Relaxed structures: Im-3m Li(110) on P63/mmc Re(10-11)

8 cells of Li(110) on 5 of Re(10-11), with [1-1-2] along [4-51-3]; the film is strained by +2.7% and −1.0% in the plane and +0.2% along its normal. The learned potential PET-MAD placed the film on the substrate, for up to three pairs of terminations. DFT then relaxed up to 6 Å on each side of the interface, with the rest of the substrate held and the rest of the film rigid, and the same atoms of each slab alone.

The interface (Li40Re60), relaxed in r2SCAN+rVV10:
100
Lattice="-6.8775 -5.0456 0 6.8775 -5.0456 0 0 0 35.84" pbc="T T F"
Re -5.501 -5.032 6.734
Re -2.75 -5.032 6.734
Re 0.001 -5.032 6.734
Re 2.752 -5.032 6.734
Re 5.503 -5.032 6.734
Re -1.369 -7.367 7.013
Re 1.382 -7.367 7.013
Re -2.745 -2.321 7.013
Re 0.006 -2.321 7.013
Re 2.757 -2.321 7.013
Re 0.001 -8.933 8.719
Re -4.126 -3.888 8.719
Re -1.375 -3.888 8.719
Re 1.376 -3.888 8.719
Re 4.127 -3.888 8.719
Re -2.75 -6.214 9.028
Re 0.001 -6.214 9.028
Re 2.752 -6.214 9.028
Re -1.375 -1.169 9.028
Re 1.376 -1.169 9.028
Re -1.375 -7.825 10.835
Re 1.376 -7.825 10.835
Re -2.75 -2.78 10.835
Re 0.001 -2.78 10.835
Re 2.752 -2.78 10.835
Re -4.127 -5.113 11.188
Re -1.376 -5.113 11.188
Re 1.375 -5.113 11.188
Re 4.126 -5.113 11.188
Re -0.001 -0.067 11.188
Re -2.756 -6.687 12.925
Re 0.006 -6.688 12.925
Re 2.757 -6.668 12.927
Re 1.369 -1.622 12.928
Re -1.375 -1.637 12.962
Re -1.376 -8.984 13.238
Re 1.396 -8.995 13.266
Re -2.733 -3.95 13.288
Re -0.018 -3.949 13.288
Re 2.73 -3.95 13.267
Re -1.375 -5.611 15.014
Re -4.115 -5.613 15.086
Re 1.364 -5.613 15.085
Re 4.124 -5.565 15.063
Re 0.002 -0.518 15.063
Re -2.755 -7.888 15.326
Re 0.003 -7.888 15.327
Re 2.768 -7.87 15.336
Re 1.358 -2.824 15.337
Re -1.375 -2.851 15.531
Re -2.785 -4.48 17.042
Re 0.035 -4.485 17.044
Re 5.501 -4.417 17.143
Re -5.401 -4.322 17.139
Re 2.648 -4.319 17.139
Re -1.376 -6.685 17.388
Re 4.004 -6.467 17.4
Re 0.119 -1.421 17.4
Re -4.011 -6.845 17.488
Re 1.262 -6.847 17.488
Li -3.662 -3.179 19.396
Li 0.914 -3.177 19.396
Li 0.068 -8.325 19.451
Li 4.06 -3.278 19.452
Li -1.373 -5.184 19.627
Li 5.502 -5.979 19.731
Li -4.975 -5.589 19.702
Li 2.224 -5.589 19.702
Li 2.042 -7.842 22.049
Li -1.374 -2.878 21.972
Li 2.087 -2.797 22.049
Li -1.374 -7.791 22.087
Li -3.135 -5.334 22.102
Li 0.387 -5.333 22.104
Li 3.821 -5.298 22.149
Li 0.308 -0.253 22.149
Li -3.093 -7.684 24.466
Li 0.346 -7.684 24.466
Li -4.813 -5.161 24.466
Li -1.374 -5.161 24.466
Li 2.065 -5.161 24.466
Li 5.504 -5.161 24.466
Li -3.093 -2.638 24.466
Li 0.346 -2.638 24.466
Li -1.374 -7.701 26.89
Li 2.065 -7.701 26.89
Li -6.532 -5.178 26.89
Li -3.094 -5.178 26.89
Li 0.345 -5.178 26.89
Li 3.784 -5.178 26.89
Li -1.374 -2.655 26.89
Li 2.065 -2.655 26.89
Li -3.096 -7.687 29.259
Li 0.343 -7.687 29.259
Li -4.815 -5.164 29.259
Li -1.377 -5.164 29.259
Li 2.062 -5.164 29.259
Li 5.501 -5.164 29.259
Li -3.096 -2.641 29.259
Li 0.343 -2.641 29.259

The strained slab of Im-3m Li(110) alone (Li40), relaxed in r2SCAN+rVV10:
40
Lattice="-6.8775 -5.0456 0 6.8775 -5.0456 0 0 0 23.04" pbc="T T F"
Li 0.348 -8.13 6.749
Li -3.079 -3.098 6.702
Li 0.363 -3.11 6.724
Li -4.813 -5.62 6.756
Li -1.361 -5.61 6.767
Li 2.092 -5.608 6.773
Li 5.526 -5.621 6.759
Li 3.807 -3.094 6.767
Li -1.358 -7.929 9.139
Li 2.097 -7.928 9.12
Li -3.087 -5.423 9.13
Li 0.353 -5.423 9.135
Li 3.8 -5.387 9.136
Li -1.37 -2.875 9.108
Li 2.054 -2.871 9.118
Li 0.351 -0.336 9.136
Li -3.085 -7.669 11.545
Li 0.354 -7.669 11.545
Li -4.804 -5.146 11.545
Li -1.365 -5.146 11.545
Li 2.074 -5.146 11.545
Li 5.512 -5.146 11.545
Li -3.085 -2.623 11.545
Li 0.354 -2.623 11.545
Li -1.366 -7.686 13.968
Li 2.073 -7.686 13.968
Li -6.524 -5.163 13.968
Li -3.085 -5.163 13.968
Li 0.354 -5.163 13.968
Li 3.793 -5.163 13.968
Li -1.366 -2.64 13.968
Li 2.073 -2.64 13.968
Li -3.087 -7.672 16.338
Li 0.351 -7.672 16.338
Li -4.807 -5.149 16.338
Li -1.368 -5.149 16.338
Li 2.071 -5.149 16.338
Li 5.509 -5.149 16.338
Li -3.087 -2.626 16.338
Li 0.351 -2.626 16.338
